Relaxed structures from a DFT study of the 180° domain wall on (010) in polar orthorhombic (Pca21) Zr0.944Ti0.056O2

They can include metastable forms and reference structures, such as a clean host or a free molecule. Learned potentials proposed many of the starting structures, and made any amorphous part.

The alloy with the wall at one place (O144Ti4Zr68), relaxed in r2SCAN+rVV10:
216
Lattice="5.0694 5.2636 0 -5.0694 5.2636 0 0.107 -0.187 45.5744" pbc="T T T"
O -1.208 1.435 0.203
O -3.741 6.48 0.221
O 1.332 6.477 0.206
O -1.2 6.689 0.208
Zr 0.076 2.79 1.206
Zr -2.458 5.117 1.21
Zr 2.619 5.113 1.205
Zr 0.059 8.044 1.231
O -1.758 3.335 2.197
O 0.81 4.54 2.216
O -1.789 8.562 2.166
O -4.331 4.591 2.353
O 0.749 1.894 2.918
O 3.423 5.93 2.912
O -1.697 5.964 2.88
O 0.843 7.168 2.881
Ti 0.052 0.197 3.846
Zr 0.102 5.411 3.906
Zr -2.461 7.707 3.881
Zr 2.651 7.726 3.913
O -1.096 9.356 4.819
O 1.392 3.813 4.9
O -1.151 4.037 4.891
O 1.402 9.054 4.923
O -3.763 6.384 5.179
O -1.172 1.404 5.262
O 1.36 6.441 5.26
O -1.2 6.68 5.261
Zr -2.458 5.081 6.233
Zr 2.68 5.084 6.23
Zr 0.117 8.044 6.235
Zr 0.111 2.761 6.255
O -1.712 8.578 7.223
O -1.694 3.319 7.275
O -4.245 4.525 7.276
O 0.837 4.531 7.262
O 0.839 1.885 7.934
O -1.725 5.93 7.957
O 3.364 5.941 7.956
O 0.814 7.161 7.951
Zr 0.093 5.381 8.944
Zr -2.416 7.709 8.941
Zr 2.631 7.701 8.949
Zr 0.108 0.124 8.963
O 3.896 4.017 9.947
O 1.357 3.796 9.955
O -1.182 4.017 10.024
O 1.363 9.065 9.962
O -1.177 1.391 10.344
O -3.7 6.447 10.325
O 1.359 6.43 10.32
O -1.174 6.66 10.326
Zr 0.11 2.746 11.334
Zr -2.445 5.082 11.346
Zr 2.637 5.071 11.323
Zr 0.117 8.007 11.334
O 0.81 4.519 12.319
O -4.289 4.556 12.289
O -1.695 8.579 12.339
O -1.767 3.261 12.469
O 0.868 1.881 13.001
O -1.654 5.942 13
O 3.316 5.956 13.039
O 0.918 7.179 13.034
Zr 0.1 0.13 14.004
Zr 0.145 5.374 14.039
Ti 2.626 7.648 13.964
Zr -2.398 7.686 14.024
O -3.605 3.735 14.944
O 1.414 3.789 15.009
O -1.107 4.026 15.031
O 3.957 4.012 15.024
O -1.197 1.437 15.305
O -3.701 6.407 15.379
O 1.396 6.423 15.382
O -1.146 6.643 15.386
Zr 0.111 2.734 16.355
Zr -2.39 5.03 16.352
Zr 2.67 5.058 16.37
Zr 0.178 7.996 16.356
O -1.685 3.276 17.388
O -4.215 4.493 17.354
O 0.86 4.492 17.38
O -1.663 8.549 17.394
O 0.838 1.858 18.071
O -1.688 5.895 18.075
O 3.397 5.907 18.064
O 0.852 7.122 18.075
Zr 0.131 0.085 19.073
Zr 0.13 5.351 19.071
Zr -2.406 7.666 19.055
Zr 2.675 7.673 19.081
O 1.391 3.764 20.077
O -1.144 3.981 20.079
O 3.917 3.983 20.142
O 1.384 9.031 20.073
O -1.142 1.351 20.445
O -3.682 6.394 20.443
O 1.395 6.405 20.451
O -1.15 6.619 20.461
Zr -2.402 5.038 21.446
Zr 0.148 2.709 21.452
Zr 2.652 5.04 21.466
Zr 0.135 7.971 21.453
O -4.231 4.479 22.438
O 0.81 4.513 22.413
O -1.668 3.274 22.458
O -1.737 8.485 22.59
O 3.441 5.902 23.12
O 0.893 7.107 23.121
O 0.947 1.876 23.154
O -1.722 5.918 23.161
Zr 0.13 5.357 24.126
Ti -2.416 7.608 24.087
Zr 2.699 7.649 24.143
Zr 0.173 0.07 24.158
O 1.496 3.694 25.067
O -3.628 3.752 25.128
O -1.082 3.975 25.14
O 3.991 3.988 25.158
O -1.17 6.666 25.428
O -1.118 1.339 25.504
O -3.646 6.384 25.5
O 1.397 6.368 25.501
Zr 0.205 2.69 26.473
Zr -2.37 5.018 26.492
Zr 2.709 4.993 26.473
Zr 0.143 7.962 26.48
O -1.644 3.236 27.491
O 0.884 4.45 27.473
O -4.179 4.458 27.503
O -1.644 8.512 27.532
O 0.882 1.815 28.195
O -1.636 5.874 28.18
O 3.404 5.852 28.2
O 0.868 7.088 28.193
Zr 0.147 0.045 29.2
Zr 0.173 5.313 29.185
Zr -2.374 7.625 29.203
Zr 2.703 7.638 29.175
O 1.42 3.728 30.192
O -1.113 3.948 30.191
O 1.414 8.99 30.199
O 3.945 3.94 30.273
O -1.116 1.322 30.565
O -3.651 6.357 30.566
O 1.424 6.366 30.569
O -1.117 6.574 30.582
Zr 0.173 2.672 31.572
Zr -2.37 4.993 31.565
Zr 2.679 5.009 31.589
Zr 0.17 7.931 31.575
O 0.839 4.476 32.531
O -1.637 3.236 32.58
O -4.2 4.439 32.562
O -1.71 8.445 32.712
O 3.472 5.864 33.242
O 0.928 7.066 33.242
O 0.974 1.839 33.275
O -1.693 5.878 33.281
Zr 0.16 5.318 34.248
Ti -2.387 7.57 34.205
Zr 0.205 0.033 34.28
Zr 2.73 7.61 34.267
O -3.597 3.713 35.25
O 1.524 3.659 35.185
O -1.053 3.935 35.263
O 4.023 3.95 35.276
O -1.138 6.624 35.547
O -1.087 1.301 35.626
O -3.615 6.347 35.625
O 1.427 6.331 35.623
Zr 0.236 2.655 36.596
Zr -2.339 4.979 36.612
Zr 2.739 4.953 36.594
Zr 0.169 7.923 36.599
O -1.617 3.198 37.619
O -4.153 4.421 37.621
O 0.909 4.417 37.591
O -1.629 8.464 37.636
O 0.91 1.785 38.322
O -1.611 5.833 38.304
O 3.435 5.817 38.32
O 0.895 7.054 38.32
Zr 0.19 0.013 39.317
Zr 0.203 5.276 39.31
Zr -2.337 7.589 39.326
Zr 2.73 7.593 39.299
O -3.615 3.699 40.328
O 1.455 3.7 40.316
O -1.077 3.899 40.322
O 3.992 3.895 40.333
O -1.087 1.266 40.696
O -3.619 6.327 40.704
O 1.448 6.328 40.7
O -1.083 6.522 40.698
Zr 0.191 2.635 41.692
Zr -2.339 4.944 41.69
Zr 2.725 4.953 41.689
Zr 0.196 7.896 41.692
O -1.637 3.17 42.706
O -4.16 4.392 42.721
O 0.898 4.404 42.696
O -1.638 8.438 42.703
O 0.889 1.768 43.41
O -1.644 5.8 43.407
O 3.425 5.806 43.406
O 0.886 7.036 43.415
Zr 0.176 -0.007 44.405
Zr 0.184 5.247 44.404
Zr -2.349 7.569 44.398
Zr 2.707 7.573 44.409
O 1.437 3.667 45.403
O -1.101 3.881 45.409
O 3.975 3.882 45.407
O 1.427 8.932 45.477

The alloy with the wall at one place (O144Ti4Zr68), relaxed in r2SCAN+rVV10:
216
Lattice="5.0694 5.2636 0 -5.0694 5.2636 0 0.107 -0.187 45.5744" pbc="T T T"
O -3.87 6.366 0.046
O 1.17 9.045 0.023
O -1.35 1.574 0.119
O 1.204 6.352 0.072
O -1.344 6.83 0.092
Zr -0.007 2.696 1.245
Zr 2.552 5.235 1.241
Zr -2.604 5.266 1.286
Zr -0.014 7.902 1.26
O -1.424 8.893 2.345
O 1.29 1.671 2.47
O -1.377 3.669 2.484
O 1.188 4.257 2.512
O 1.285 6.937 2.542
O 3.857 6.21 2.6
O -1.277 6.272 2.554
O -3.94 4.328 2.689
Zr 2.557 2.64 3.744
Ti -0.02 0.109 3.788
Zr 0.004 5.291 3.796
Zr -2.539 2.667 3.854
O 4.06 4.257 4.937
O -3.82 6.272 4.921
O -1.237 1.599 5.03
O 1.323 6.309 5.009
O -1.248 6.862 5.022
O -1.065 4.176 5.128
O 1.51 3.709 5.171
O -3.539 3.67 5.319
Zr 2.706 5.331 6.248
Zr 0.135 2.528 6.267
Zr -2.447 5.344 6.263
Zr 0.149 7.738 6.3
O -0.679 0.738 7.308
O -0.715 5.988 7.327
O -3.24 7.086 7.293
O 1.81 7.042 7.389
O -0.781 8.683 7.816
O -0.736 3.377 7.886
O -3.259 4.465 7.923
O 1.795 4.45 7.866
Zr 2.602 2.739 8.932
Zr 0.099 5.111 8.941
Zr 0.081 10.373 8.945
Zr -2.449 2.75 8.96
O -1.161 1.425 9.969
O -3.696 6.426 9.961
O -1.154 6.699 9.961
O 1.38 6.417 10.058
O 1.373 3.784 10.297
O 3.9 4.036 10.284
O -1.157 4.055 10.303
O 1.37 9.056 10.335
Zr 0.082 2.464 11.333
Zr -2.443 5.382 11.327
Zr 0.088 7.72 11.338
Zr 2.649 5.363 11.354
O -0.603 0.653 12.291
O 1.864 1.868 12.345
O -0.643 5.955 12.327
O 1.934 7.182 12.488
O -0.755 3.288 13.007
O -3.154 4.494 13.014
O 1.814 4.498 12.973
O -0.713 8.594 12.968
Ti -2.434 2.804 13.955
Zr 2.584 2.755 14.015
Zr 0.039 5.084 14.027
Zr 0.087 10.325 13.989
O -1.292 1.468 14.938
O -3.779 6.411 15.034
O -1.236 6.675 15.011
O 1.274 6.388 15.057
O 1.384 8.977 15.273
O 1.329 3.77 15.355
O -1.212 4.045 15.35
O 3.89 4.062 15.351
Zr -0.013 2.456 16.343
Zr 0.061 7.721 16.35
Zr -2.502 5.359 16.373
Zr 2.561 5.389 16.352
O 1.724 1.821 17.446
O -0.791 6.019 17.427
O 4.292 6.014 17.408
O 1.752 7.095 17.448
O -0.747 3.375 17.986
O -3.281 4.483 17.999
O 1.815 4.494 17.995
O -0.722 8.641 18
Zr 2.64 2.701 18.999
Zr 0.081 5.115 19.032
Zr -2.439 2.694 19.052
Zr 0.077 10.391 19.052
O -1.168 6.737 20.133
O -1.162 1.478 20.17
O 1.355 6.331 20.2
O 1.312 3.639 20.274
O -1.216 4.134 20.341
O -3.732 6.32 20.281
O 1.301 8.906 20.316
O 3.863 4.137 20.38
Zr 0.056 2.569 21.539
Zr -2.54 5.194 21.525
Zr 2.516 5.24 21.505
Zr -0.034 7.81 21.515
O 1.144 4.247 22.65
O -1.189 6.215 22.688
O -1.317 3.561 22.787
O -3.89 4.226 22.756
O 3.872 6.216 22.768
O 1.307 6.813 22.791
O 1.365 1.62 22.947
O -1.395 8.76 22.856
Zr -0.011 5.196 24.008
Zr 0.017 -0.048 24.119
Ti -2.46 7.81 24.058
Zr 2.571 7.78 24.059
O 1.359 3.527 25.146
O 1.277 8.841 25.249
O -1.221 4.093 25.275
O 3.845 4.092 25.302
O -1.447 6.743 25.25
O -1.394 1.41 25.387
O 1.107 6.23 25.423
O -3.977 6.206 25.549
Zr -0.011 2.598 26.506
Zr -2.614 4.986 26.55
Zr 2.467 5.024 26.518
Zr -0.085 7.859 26.514
O 0.763 4.334 27.539
O -1.766 3.216 27.558
O 3.282 3.236 27.581
O 0.77 9.575 27.611
O -1.706 5.897 28.106
O 0.798 6.961 28.132
O 0.779 1.709 28.175
O 3.321 5.856 28.157
Zr -0.019 -0.015 29.222
Zr 0.007 5.251 29.192
Zr -2.55 7.599 29.207
Zr 2.53 7.608 29.192
O 1.242 3.67 30.213
O -1.296 3.929 30.206
O 1.236 8.923 30.234
O 3.764 3.917 30.29
O -1.293 1.293 30.566
O -3.825 6.304 30.571
O 1.245 6.311 30.561
O -1.292 6.545 30.564
Zr -0.003 2.631 31.585
Zr -2.545 4.963 31.583
Zr 2.502 4.979 31.605
Zr -0.015 7.888 31.589
O 0.668 4.443 32.537
O -1.802 3.209 32.587
O 0.699 9.669 32.571
O 3.193 3.156 32.715
O 3.315 5.844 33.239
O 0.777 7.034 33.236
O 0.818 1.81 33.272
O -1.844 5.86 33.275
Zr 0.003 5.297 34.247
Ti -2.544 7.554 34.217
Zr 0.048 0.015 34.278
Zr 2.571 7.59 34.271
O 1.365 3.646 35.173
O 1.313 8.963 35.24
O -1.213 3.919 35.252
O 3.86 3.931 35.261
O -1.292 6.61 35.538
O -1.239 1.285 35.62
O -3.766 6.339 35.613
O 1.272 6.32 35.616
Zr 0.08 2.646 36.583
Zr 2.586 4.945 36.585
Zr -2.493 4.972 36.603
Zr 0.014 7.914 36.586
O -1.766 3.198 37.603
O 3.29 3.199 37.618
O -4.306 4.416 37.604
O 0.756 4.412 37.572
O 0.761 1.786 38.298
O -1.761 5.836 38.279
O 3.281 5.818 38.298
O 0.746 7.054 38.297
Zr 0.037 0.015 39.294
Zr 0.051 5.28 39.285
Zr -2.491 7.598 39.306
Zr 2.575 7.601 39.28
O 1.305 3.705 40.298
O -1.229 3.919 40.303
O 3.842 3.914 40.308
O 1.304 8.962 40.313
O -1.235 1.294 40.658
O -3.768 6.323 40.667
O 1.298 6.325 40.667
O -1.229 6.547 40.656
Zr 0.049 2.642 41.666
Zr -2.475 4.972 41.664
Zr 2.589 4.98 41.666
Zr 0.055 7.893 41.671
O 3.363 3.247 42.705
O -1.694 3.252 42.737
O -4.217 4.358 42.742
O 0.838 4.379 42.72
O 0.784 1.764 43.324
O -1.738 5.874 43.316
O 3.326 5.888 43.322
O 0.779 7.036 43.354
Zr -0.013 -0.021 44.331
Zr 2.546 2.367 44.347
Zr -0.014 5.219 44.358
Zr 2.529 7.642 44.374
O 3.78 3.991 45.404
O 1.259 3.591 45.499
O -1.292 3.996 45.487

The alloy with the wall at one place (O144Ti4Zr68), relaxed in r2SCAN+rVV10:
216
Lattice="5.0694 5.2636 0 -5.0694 5.2636 0 0.107 -0.187 45.5744" pbc="T T T"
O -3.877 6.364 0.046
O 1.168 9.042 0.026
O -1.357 1.573 0.12
O 1.197 6.349 0.071
O -1.351 6.829 0.092
Zr -0.011 2.693 1.244
Zr 2.545 5.232 1.24
Zr -2.612 5.263 1.283
Zr -0.019 7.9 1.26
O -1.424 8.893 2.349
O 1.283 1.666 2.472
O -1.377 3.668 2.489
O 1.188 4.251 2.515
O 1.279 6.933 2.542
O 3.848 6.208 2.604
O -1.283 6.27 2.556
O -3.942 4.323 2.689
Zr -2.511 7.894 3.743
Ti -0.024 0.102 3.785
Zr -0.002 5.283 3.792
Zr -2.536 2.653 3.852
O 4.067 4.244 4.939
O -3.818 6.257 4.922
O -1.234 1.585 5.033
O 1.325 6.293 5.008
O -1.246 6.849 5.024
O -1.057 4.161 5.131
O 1.519 3.692 5.18
O 1.539 8.917 5.324
Zr 2.711 5.316 6.248
Zr 0.143 2.509 6.267
Zr -2.441 5.328 6.263
Zr 0.157 7.719 6.3
O -0.667 0.715 7.308
O -0.703 5.966 7.326
O -3.23 7.069 7.296
O 1.822 7.026 7.388
O -0.762 8.658 7.827
O -0.72 3.353 7.894
O -3.242 4.449 7.93
O 1.814 4.435 7.875
Zr 2.613 2.72 8.935
Zr 0.11 5.09 8.942
Zr 0.093 10.353 8.946
Zr -2.437 2.731 8.962
O -1.15 1.402 9.972
O -3.685 6.408 9.964
O -1.143 6.675 9.964
O 1.392 6.401 10.056
O 1.386 3.768 10.305
O -1.144 4.031 10.31
O 3.914 4.013 10.29
O 1.384 9.038 10.341
Zr 0.098 2.441 11.336
Zr -2.428 5.363 11.328
Zr 0.103 7.697 11.337
Zr 2.665 5.347 11.351
O -0.573 0.622 12.286
O -0.612 5.925 12.322
O -3.172 7.12 12.339
O 1.969 7.171 12.474
O -0.724 3.259 13.022
O -3.122 4.474 13.029
O 1.844 4.483 12.983
O -0.682 8.566 12.982
Zr 2.6 2.743 14.018
Ti -2.427 2.778 13.962
Zr 0.053 5.055 14.028
Zr 0.1 10.302 13.995
O -1.262 1.425 14.926
O -3.753 6.414 15.01
O 1.311 6.399 15.014
O -1.212 6.637 14.994
O 1.397 8.989 15.29
O 1.346 3.782 15.371
O -1.196 3.998 15.367
O 3.903 4.018 15.363
Zr 0.023 2.424 16.334
Zr 2.59 5.39 16.336
Zr 0.093 7.687 16.336
Zr -2.469 5.362 16.353
O -0.655 0.663 17.334
O 1.857 1.863 17.377
O -0.659 5.925 17.356
O 1.886 7.141 17.366
O -0.651 3.293 18.046
O -3.193 4.505 18.038
O 1.89 4.517 18.047
O -0.637 8.559 18.043
Zr 2.612 2.742 19.028
Zr 0.071 5.059 19.041
Zr 0.079 10.331 19.043
Zr -2.463 2.736 19.055
O -1.191 6.645 20.042
O -1.175 1.384 20.051
O -3.712 6.41 20.133
O 1.349 6.42 20.051
O 1.355 3.772 20.42
O -1.19 4.011 20.412
O 3.889 4.025 20.401
O 1.348 9.04 20.409
Zr 0.071 2.435 21.428
Zr 2.599 5.357 21.413
Zr 0.047 7.695 21.4
Zr -2.458 5.342 21.454
O -0.676 5.929 22.406
O -0.717 0.709 22.46
O 1.783 7.082 22.463
O 1.851 1.858 22.636
O -0.749 3.317 23.035
O -3.274 4.477 23.076
O 1.872 4.476 23.076
O -0.781 8.568 23.056
Ti 2.691 2.797 24.01
Zr -2.466 2.675 24.088
Zr 0.075 5.039 24.061
Zr 0.058 10.348 24.12
O -1.362 6.787 25.102
O -1.276 1.436 25.212
O 1.336 3.5 25.26
O 1.23 6.248 25.265
O -1.229 4.119 25.381
O 3.815 4.104 25.38
O -3.91 6.167 25.441
O 1.267 8.822 25.372
Zr 0.015 2.481 26.535
Zr 2.481 5.179 26.545
Zr -0.113 7.742 26.514
Zr -2.609 5.124 26.588
O 1.191 4.121 27.743
O -1.307 3.503 27.82
O -1.289 6.189 27.774
O 3.764 6.165 27.818
O 1.218 6.736 27.817
O 1.212 1.472 27.928
O -3.846 4.125 27.861
O -1.31 8.788 27.861
Zr 2.526 2.487 29.12
Zr -0.023 5.14 29.067
Zr 5.033 5.164 29.13
Zr 2.504 7.757 29.077
O 1.215 3.582 30.261
O -1.315 4.07 30.286
O 1.21 8.828 30.309
O -1.395 1.406 30.417
O 3.752 4.064 30.38
O 1.134 6.238 30.417
O -1.394 6.658 30.433
O 1.127 0.972 30.495
Zr -0.076 2.593 31.581
Zr -2.622 5.024 31.586
Zr 2.409 5.07 31.595
Zr -0.095 7.861 31.592
O -1.779 3.271 32.621
O 0.693 4.39 32.563
O 0.733 9.614 32.625
O 3.221 3.217 32.758
O 3.414 5.924 33.138
O 0.876 6.956 33.127
O 0.897 1.764 33.206
O -1.744 5.931 33.182
Zr -0.011 5.285 34.221
Ti -2.552 7.581 34.191
Zr 2.558 7.612 34.244
Zr 0.033 0.014 34.264
O 1.353 3.629 35.173
O 1.297 8.944 35.25
O -1.228 3.946 35.26
O 3.849 3.968 35.282
O -1.316 6.632 35.506
O -1.268 1.311 35.591
O -3.794 6.324 35.603
O 1.245 6.31 35.582
Zr 0.063 2.644 36.578
Zr -2.514 4.979 36.6
Zr 2.563 4.962 36.583
Zr -0.009 7.911 36.581
O -1.765 3.207 37.609
O 3.284 3.211 37.623
O -4.304 4.406 37.616
O 0.752 4.407 37.574
O 0.761 1.782 38.288
O -1.757 5.848 38.264
O 3.285 5.829 38.285
O 0.751 7.046 38.281
Zr 0.028 0.016 39.289
Zr 0.041 5.28 39.279
Zr -2.502 7.603 39.299
Zr 2.565 7.607 39.273
O 1.295 3.705 40.298
O -1.238 3.925 40.304
O 3.833 3.919 40.31
O 1.295 8.96 40.317
O -1.247 1.3 40.654
O -3.779 6.322 40.663
O 1.286 6.323 40.662
O -1.241 6.552 40.651
Zr 0.04 2.643 41.664
Zr -2.484 4.975 41.661
Zr 2.579 4.983 41.661
Zr 0.045 7.893 41.669
O -1.698 3.257 42.74
O 3.359 3.252 42.708
O -4.22 4.356 42.745
O 0.835 4.377 42.721
O 0.78 1.764 43.322
O -1.742 5.878 43.313
O 3.322 5.891 43.319
O 0.775 7.035 43.352
Zr -0.02 -0.021 44.328
Zr 2.541 2.367 44.344
Zr -0.021 5.218 44.355
Zr 2.523 7.641 44.371
O 3.777 3.989 45.406
O 1.257 3.589 45.502
O -1.295 3.995 45.489
